Relaxed structures from a DFT study of HBr adsorbed on bare cubic TaN(100), distorted

They can include metastable forms and reference structures, such as a clean host or a free molecule. Learned potentials proposed many of the starting structures, and made any amorphous part.

A slab (BrHN48Ta48), relaxed in r2SCAN+rVV10 with the first 32 atoms held:
98
Lattice="12.4087 0 0 0 12.4087 0 0 0 22" pbc="T T F"
N 0 0 5
N 3.102 0 5
N 6.204 0 5
N 9.306 0 5
Ta 1.551 1.551 5
Ta 4.653 1.551 5
Ta 7.755 1.551 5
Ta 10.858 1.551 5
N 0 3.102 5
N 3.102 3.102 5
N 6.204 3.102 5
N 9.306 3.102 5
Ta 1.551 4.653 5
Ta 4.653 4.653 5
Ta 7.755 4.653 5
Ta 10.858 4.653 5
N 0 6.204 5
N 3.102 6.204 5
N 6.204 6.204 5
N 9.306 6.204 5
Ta 1.551 7.755 5
Ta 4.653 7.755 5
Ta 7.755 7.755 5
Ta 10.858 7.755 5
N 0 9.306 5
N 3.102 9.306 5
N 6.204 9.306 5
N 9.306 9.306 5
Ta 1.551 10.858 5
Ta 4.653 10.858 5
Ta 7.755 10.858 5
Ta 10.858 10.858 5
Ta 9.163 0.05 7.132
N 4.622 1.346 7.12
N 1.604 1.713 7.104
N 7.744 1.741 7.119
Ta 3.289 3.099 7.14
Ta 9.472 3.071 7.111
N 1.615 4.481 7.105
N 7.772 4.454 7.116
N 4.634 4.848 7.119
Ta 2.916 6.214 7.15
Ta 9.143 6.181 7.128
N 10.858 7.551 7.125
N 1.583 7.931 7.111
N 7.804 7.895 7.111
Ta 3.3 9.295 7.121
Ta 9.486 9.286 7.123
N 1.592 10.657 7.107
N 7.829 10.72 7.119
N 4.64 11.028 7.142
N 10.836 11.039 7.143
Ta 2.9 12.39 7.149
N 10.88 1.375 7.164
Ta 6.067 3.099 7.23
Ta 12.336 3.097 7.226
N 10.845 4.798 7.151
Ta 0.142 6.185 7.206
N 4.666 7.577 7.161
Ta 6.168 9.288 7.23
Ta 12.32 9.299 7.226
Ta 0.144 12.402 7.204
Ta 6.327 12.401 7.24
Ta 6.354 6.212 7.262
Ta 7.671 1.46 9.214
Ta 1.453 1.634 9.225
Ta 4.759 1.586 9.215
Ta 1.446 4.562 9.223
Ta 4.739 4.58 9.211
Ta 7.672 4.744 9.209
Ta 1.442 7.812 9.22
Ta 10.963 7.858 9.232
Ta 1.447 10.79 9.218
Ta 4.75 10.802 9.238
Ta 7.623 10.796 9.243
Ta 10.976 10.76 9.239
Ta 11.024 1.669 9.259
N 9.338 3.095 9.347
Ta 11.017 4.532 9.253
N 3.095 6.216 9.311
N 9.321 6.19 9.266
Ta 4.773 7.843 9.258
N 3.097 12.391 9.322
N 9.279 12.377 9.323
N 3.135 3.091 9.435
Ta 7.663 7.793 9.393
N 3.117 9.303 9.414
N 9.328 9.326 9.365
N 12.386 6.201 9.547
N 6.284 3.099 9.641
N 6.11 6.195 9.596
N 12.39 12.405 9.559
N 6.158 12.393 9.674
N 0.025 9.304 9.864
N 0.037 3.098 9.977
N 6.128 9.369 10.222
H 6.138 9.35 11.252
Br 8.089 7.537 11.947

A slab (BrHN48Ta48), relaxed in r2SCAN+rVV10 with the first 32 atoms held:
98
Lattice="12.4087 0 0 0 12.4087 0 0 0 22" pbc="T T F"
N 0 0 5
N 3.102 0 5
N 6.204 0 5
N 9.306 0 5
Ta 1.551 1.551 5
Ta 4.653 1.551 5
Ta 7.755 1.551 5
Ta 10.858 1.551 5
N 0 3.102 5
N 3.102 3.102 5
N 6.204 3.102 5
N 9.306 3.102 5
Ta 1.551 4.653 5
Ta 4.653 4.653 5
Ta 7.755 4.653 5
Ta 10.858 4.653 5
N 0 6.204 5
N 3.102 6.204 5
N 6.204 6.204 5
N 9.306 6.204 5
Ta 1.551 7.755 5
Ta 4.653 7.755 5
Ta 7.755 7.755 5
Ta 10.858 7.755 5
N 0 9.306 5
N 3.102 9.306 5
N 6.204 9.306 5
N 9.306 9.306 5
Ta 1.551 10.858 5
Ta 4.653 10.858 5
Ta 7.755 10.858 5
Ta 10.858 10.858 5
N 4.674 7.562 7.037
Ta 9.159 0 7.114
N 4.593 1.374 7.105
N 10.838 1.399 7.148
N 7.765 1.723 7.14
N 1.597 1.76 7.105
Ta 9.444 3.131 7.114
N 1.6 4.493 7.113
N 7.744 4.494 7.127
N 10.864 4.837 7.137
N 4.659 4.872 7.093
Ta 9.159 6.192 7.116
N 10.847 7.598 7.133
N 1.586 7.946 7.099
N 7.781 7.94 7.127
Ta 9.462 9.33 7.113
N 1.593 10.678 7.102
N 7.759 10.694 7.145
N 4.589 11.043 7.102
N 10.86 11.048 7.141
Ta 0.143 0.016 7.188
Ta 2.873 0.014 7.157
Ta 6.284 0.002 7.224
Ta 3.309 3.131 7.156
Ta 6.061 3.117 7.22
Ta 12.325 3.115 7.235
Ta 0.156 6.213 7.196
Ta 2.927 6.231 7.162
Ta 3.321 9.282 7.167
Ta 6.048 9.302 7.221
Ta 12.319 9.316 7.227
Ta 6.347 6.222 7.304
Ta 4.77 1.448 9.225
Ta 7.63 1.423 9.244
Ta 1.449 1.64 9.223
Ta 10.991 1.673 9.242
Ta 1.434 4.594 9.226
Ta 4.72 4.58 9.2
Ta 10.978 4.55 9.239
Ta 7.658 7.639 9.226
Ta 1.423 7.84 9.218
Ta 10.978 7.879 9.232
Ta 1.44 10.784 9.219
Ta 10.979 10.763 9.236
Ta 4.774 10.931 9.223
Ta 7.631 10.959 9.241
N 9.303 0 9.349
N 9.33 3.086 9.322
N 3.053 6.204 9.34
N 9.35 6.232 9.298
N 9.322 9.322 9.349
N 3.067 0.001 9.36
N 3.133 3.079 9.415
Ta 7.685 4.756 9.374
Ta 4.687 7.768 9.38
N 3.096 9.351 9.372
N 12.382 0.015 9.542
N 6.236 3.066 9.517
N 12.383 6.212 9.539
N 6.262 9.317 9.531
N 6.081 6.192 9.585
N 0.028 3.111 9.9
N 0.017 9.324 9.903
N 6.183 12.398 9.926
H 4.599 7.887 11.153
Br 7.944 4.791 11.923

A slab (BrHN48Ta48), relaxed in r2SCAN+rVV10 with the first 32 atoms held:
98
Lattice="12.4087 0 0 0 12.4087 0 0 0 22" pbc="T T F"
N 0 0 5
N 3.102 0 5
N 6.204 0 5
N 9.306 0 5
Ta 1.551 1.551 5
Ta 4.653 1.551 5
Ta 7.755 1.551 5
Ta 10.858 1.551 5
N 0 3.102 5
N 3.102 3.102 5
N 6.204 3.102 5
N 9.306 3.102 5
Ta 1.551 4.653 5
Ta 4.653 4.653 5
Ta 7.755 4.653 5
Ta 10.858 4.653 5
N 0 6.204 5
N 3.102 6.204 5
N 6.204 6.204 5
N 9.306 6.204 5
Ta 1.551 7.755 5
Ta 4.653 7.755 5
Ta 7.755 7.755 5
Ta 10.858 7.755 5
N 0 9.306 5
N 3.102 9.306 5
N 6.204 9.306 5
N 9.306 9.306 5
Ta 1.551 10.858 5
Ta 4.653 10.858 5
Ta 7.755 10.858 5
Ta 10.858 10.858 5
N 10.823 4.848 7.03
N 4.677 1.368 7.146
N 10.929 1.369 7.103
N 1.51 1.74 7.102
N 7.747 1.711 7.144
Ta 6.061 3.103 7.125
N 1.521 4.47 7.099
N 7.745 4.469 7.124
N 4.654 4.819 7.113
Ta 6.359 6.204 7.098
N 10.843 7.547 7.087
N 4.655 7.586 7.118
N 1.504 7.917 7.112
N 7.759 7.925 7.126
Ta 6.073 9.297 7.128
N 1.513 10.661 7.107
N 4.67 11.021 7.148
N 10.929 11.041 7.108
Ta 6.365 12.394 7.117
Ta 3.197 3.092 7.221
Ta 9.458 3.114 7.237
Ta 12.196 3.136 7.174
Ta 0.162 6.18 7.166
Ta 2.946 6.203 7.188
Ta 3.191 9.302 7.231
Ta 9.451 9.3 7.232
Ta 12.213 9.283 7.154
N 7.759 10.679 7.154
Ta 0.237 12.404 7.157
Ta 2.972 12.404 7.181
Ta 9.232 12.403 7.218
Ta 9.135 6.178 7.305
Ta 7.888 1.449 9.242
Ta 10.745 1.475 9.223
Ta 1.668 1.636 9.219
Ta 4.53 1.645 9.24
Ta 4.543 4.531 9.219
Ta 1.689 4.571 9.217
N 6.111 6.197 9.229
Ta 1.676 7.826 9.222
Ta 4.538 7.861 9.223
Ta 10.84 7.863 9.193
Ta 4.527 10.743 9.243
Ta 1.661 10.766 9.226
Ta 10.75 10.942 9.228
N 0.036 -0.001 9.35
Ta 7.848 4.841 9.349
N 0.07 6.211 9.341
Ta 7.84 7.585 9.339
Ta 7.888 10.973 9.253
N 6.217 12.405 9.348
N 0.021 3.046 9.392
N 6.183 3.09 9.354
Ta 10.865 4.601 9.378
N 6.185 9.307 9.363
N 12.394 9.346 9.443
N 9.251 3.111 9.526
N 3.123 6.203 9.524
N 9.529 6.228 9.492
N 3.131 12.397 9.543
N 9.268 9.303 9.569
N 9.339 0.003 9.918
N 3.097 3.089 9.912
N 3.091 9.302 9.908
H 10.951 4.484 11.149
Br 7.661 6.258 11.77

A slab (BrHN48Ta48), relaxed in rev-vdW-DF2 with the first 32 atoms held:
98
Lattice="12.4534 0 0 0 12.4534 0 0 0 22.0792" pbc="T T F"
N 0 0 5.018
N 3.113 0 5.018
N 6.226 0 5.018
N 9.339 0 5.018
Ta 1.557 1.557 5.018
Ta 4.67 1.557 5.018
Ta 7.783 1.557 5.018
Ta 10.897 1.557 5.018
N 0 3.113 5.018
N 3.113 3.113 5.018
N 6.226 3.113 5.018
N 9.339 3.113 5.018
Ta 1.557 4.67 5.018
Ta 4.67 4.67 5.018
Ta 7.783 4.67 5.018
Ta 10.897 4.67 5.018
N 0 6.226 5.018
N 3.113 6.226 5.018
N 6.226 6.226 5.018
N 9.339 6.226 5.018
Ta 1.557 7.783 5.018
Ta 4.67 7.783 5.018
Ta 7.783 7.783 5.018
Ta 10.897 7.783 5.018
N 0 9.339 5.018
N 3.113 9.339 5.018
N 6.226 9.339 5.018
N 9.339 9.339 5.018
Ta 1.557 10.897 5.018
Ta 4.67 10.897 5.018
Ta 7.783 10.897 5.018
Ta 10.897 10.897 5.018
N 1.576 1.748 7.149
N 7.774 4.51 7.141
N 4.665 4.864 7.141
N 4.68 7.613 7.073
N 1.572 7.968 7.143
Ta 0.124 0.01 7.235
Ta 2.926 0.01 7.178
Ta 9.191 0.002 7.156
N 4.644 1.38 7.151
N 10.879 1.402 7.168
N 7.789 1.73 7.159
Ta 3.288 3.121 7.177
Ta 9.477 3.134 7.161
N 1.585 4.509 7.16
N 10.89 4.85 7.155
Ta 0.131 6.231 7.241
Ta 9.18 6.218 7.162
Ta 2.958 6.251 7.183
N 10.883 7.62 7.16
N 7.798 7.965 7.154
Ta 3.298 9.329 7.185
Ta 9.493 9.353 7.161
N 1.573 10.726 7.15
N 7.788 10.732 7.169
N 4.639 11.078 7.152
N 10.892 11.076 7.16
Ta 6.331 0.003 7.258
Ta 6.099 3.13 7.254
Ta 12.349 3.124 7.263
Ta 6.355 6.242 7.291
Ta 6.081 9.332 7.265
Ta 12.344 9.345 7.255
Ta 4.742 1.524 9.264
Ta 7.692 1.464 9.269
Ta 1.484 1.572 9.262
Ta 11.001 1.629 9.272
Ta 4.728 4.608 9.253
Ta 10.986 4.598 9.265
Ta 1.471 4.67 9.27
Ta 7.704 7.709 9.259
Ta 1.462 7.802 9.257
Ta 10.987 7.864 9.266
Ta 10.989 10.84 9.267
Ta 1.476 10.887 9.262
Ta 4.75 10.911 9.264
Ta 7.691 10.961 9.271
N 3.082 0 9.441
N 9.355 3.09 9.38
Ta 7.722 4.736 9.406
N 3.072 6.22 9.416
N 9.374 6.252 9.361
Ta 4.701 7.8 9.423
N 3.102 9.373 9.421
N 9.347 9.351 9.414
N 9.343 12.452 9.415
N 3.132 3.098 9.454
N 12.43 0.008 9.635
N 6.249 3.079 9.57
N 6.14 6.221 9.579
N 12.422 6.231 9.623
N 6.275 9.35 9.59
N 0.042 3.117 9.756
N 0.032 9.354 9.762
N 6.188 12.446 9.766
H 4.624 7.894 11.211
Br 7.948 4.785 11.961

A slab (BrHN48Ta48), relaxed in vdW-DF2 with the first 32 atoms held:
98
Lattice="12.7711 0 0 0 12.7711 0 0 0 22.6424" pbc="T T F"
N 0 0 5.146
N 3.193 0 5.146
N 6.385 0 5.146
N 9.578 0 5.146
Ta 1.596 1.596 5.146
Ta 4.789 1.596 5.146
Ta 7.981 1.596 5.146
Ta 11.175 1.596 5.146
N 0 3.193 5.146
N 3.193 3.193 5.146
N 6.385 3.193 5.146
N 9.578 3.193 5.146
Ta 1.596 4.789 5.146
Ta 4.789 4.789 5.146
Ta 7.981 4.789 5.146
Ta 11.175 4.789 5.146
N 0 6.385 5.146
N 3.193 6.385 5.146
N 6.385 6.385 5.146
N 9.578 6.385 5.146
Ta 1.596 7.981 5.146
Ta 4.789 7.981 5.146
Ta 7.981 7.981 5.146
Ta 11.175 7.981 5.146
N 0 9.578 5.146
N 3.193 9.578 5.146
N 6.385 9.578 5.146
N 9.578 9.578 5.146
Ta 1.596 11.175 5.146
Ta 4.789 11.175 5.146
Ta 7.981 11.175 5.146
Ta 11.175 11.175 5.146
N 4.806 7.757 7.224
N 4.73 1.395 7.323
N 1.677 1.812 7.329
Ta 9.623 3.377 7.345
N 1.669 4.645 7.345
N 7.843 4.677 7.307
N 4.782 4.999 7.34
N 11.137 7.878 7.341
N 8.05 8.076 7.343
N 1.651 8.201 7.325
Ta 9.68 9.7 7.322
N 1.657 11.017 7.335
N 4.742 11.329 7.332
Ta 9.49 12.685 7.327
Ta 0.181 0.05 7.402
Ta 2.953 0.023 7.372
N 11.124 1.539 7.359
N 8.024 1.727 7.352
Ta 3.437 3.204 7.367
Ta 6.202 3.178 7.419
N 11.299 4.938 7.385
Ta 9.519 6.229 7.355
Ta 0.2 6.424 7.396
Ta 2.989 6.427 7.377
Ta 3.448 9.538 7.389
Ta 6.213 9.531 7.441
N 7.921 11.012 7.403
N 11.248 11.372 7.387
Ta 12.75 3.213 7.52
Ta 12.721 9.61 7.496
Ta 6.444 12.758 7.502
Ta 6.482 6.405 7.587
Ta 4.938 1.446 9.548
Ta 7.839 1.432 9.546
Ta 11.326 1.773 9.544
Ta 4.918 4.725 9.518
Ta 7.869 7.841 9.528
Ta 1.425 8.123 9.543
Ta 11.307 8.146 9.528
Ta 1.464 11.078 9.546
N 9.554 0.012 9.599
Ta 1.465 1.743 9.555
N 3.228 3.192 9.637
N 9.63 3.201 9.588
Ta 1.467 4.711 9.555
Ta 11.347 4.673 9.575
N 3.172 6.416 9.573
N 9.633 6.449 9.571
N 3.177 9.61 9.619
N 9.622 9.607 9.602
Ta 11.323 11.054 9.566
Ta 4.946 11.285 9.552
Ta 7.845 11.307 9.575
N 3.191 12.766 9.588
Ta 7.949 4.918 9.709
Ta 4.807 7.952 9.709
N 12.744 0.039 9.778
N 6.427 3.15 9.766
N 12.761 6.412 9.783
N 6.459 9.585 9.789
N 6.272 6.37 9.949
N 0.037 3.211 10.299
N 0.01 9.607 10.287
N 6.377 12.76 10.307
H 4.743 8.115 11.491
Br 8.209 4.879 12.311

A slab (BrHN48Ta48), relaxed in RPBE with the first 32 atoms held:
98
Lattice="12.5552 0 0 0 12.5552 0 0 0 22.2596" pbc="T T F"
N 0 0 5.059
N 3.139 0 5.059
N 6.277 0 5.059
N 9.416 0 5.059
Ta 1.569 1.569 5.059
Ta 4.708 1.569 5.059
Ta 7.846 1.569 5.059
Ta 10.986 1.569 5.059
N 0 3.139 5.059
N 3.139 3.139 5.059
N 6.277 3.139 5.059
N 9.416 3.139 5.059
Ta 1.569 4.708 5.059
Ta 4.708 4.708 5.059
Ta 7.846 4.708 5.059
Ta 10.986 4.708 5.059
N 0 6.277 5.059
N 3.139 6.277 5.059
N 6.277 6.277 5.059
N 9.416 6.277 5.059
Ta 1.569 7.846 5.059
Ta 4.708 7.846 5.059
Ta 7.846 7.846 5.059
Ta 10.986 7.846 5.059
N 0 9.416 5.059
N 3.139 9.416 5.059
N 6.277 9.416 5.059
N 9.416 9.416 5.059
Ta 1.569 10.986 5.059
Ta 4.708 10.986 5.059
Ta 7.846 10.986 5.059
Ta 10.986 10.986 5.059
N 4.726 7.664 7.118
Ta 2.923 0.011 7.248
N 4.655 1.391 7.195
N 10.964 1.415 7.23
N 7.861 1.74 7.222
N 1.611 1.77 7.195
Ta 3.333 3.159 7.244
Ta 9.549 3.166 7.21
N 7.837 4.548 7.211
N 1.615 4.551 7.204
N 4.713 4.917 7.185
N 10.985 4.891 7.218
Ta 9.267 6.264 7.214
N 10.97 7.685 7.217
N 1.599 8.031 7.19
N 7.868 8.032 7.207
Ta 9.567 9.436 7.209
N 1.603 10.811 7.192
N 7.854 10.822 7.228
N 4.652 11.168 7.192
N 10.985 11.172 7.222
Ta 9.274 12.553 7.207
Ta 0.131 0.015 7.273
Ta 6.358 0.002 7.286
Ta 6.149 3.153 7.301
Ta 12.475 3.151 7.296
Ta 0.141 6.283 7.278
Ta 2.975 6.303 7.251
Ta 3.343 9.396 7.256
Ta 6.127 9.411 7.306
Ta 12.466 9.423 7.291
Ta 6.412 6.293 7.368
Ta 7.723 1.441 9.342
Ta 4.815 1.478 9.33
Ta 1.477 1.653 9.331
Ta 11.123 1.687 9.343
Ta 4.773 4.642 9.309
Ta 11.11 4.607 9.337
Ta 1.462 4.653 9.334
Ta 7.756 7.748 9.322
Ta 1.448 7.926 9.325
Ta 11.105 7.966 9.334
Ta 1.466 10.917 9.327
Ta 11.106 10.895 9.338
Ta 4.819 11.054 9.33
Ta 7.722 11.084 9.341
N 9.451 3.119 9.449
N 9.452 6.308 9.431
N 3.102 0.001 9.497
N 3.175 3.119 9.547
Ta 7.779 4.803 9.499
N 3.086 6.274 9.473
Ta 4.741 7.853 9.498
N 9.436 9.43 9.482
N 3.134 9.458 9.505
N 9.405 12.554 9.479
N 6.301 3.099 9.634
N 6.327 9.43 9.65
N 12.536 0.014 9.666
N 6.175 6.269 9.686
N 12.537 6.286 9.661
N 0.032 3.147 9.995
N 0.018 9.433 9.995
N 6.25 12.545 10.01
H 4.663 7.964 11.286
Br 7.998 4.824 12.091
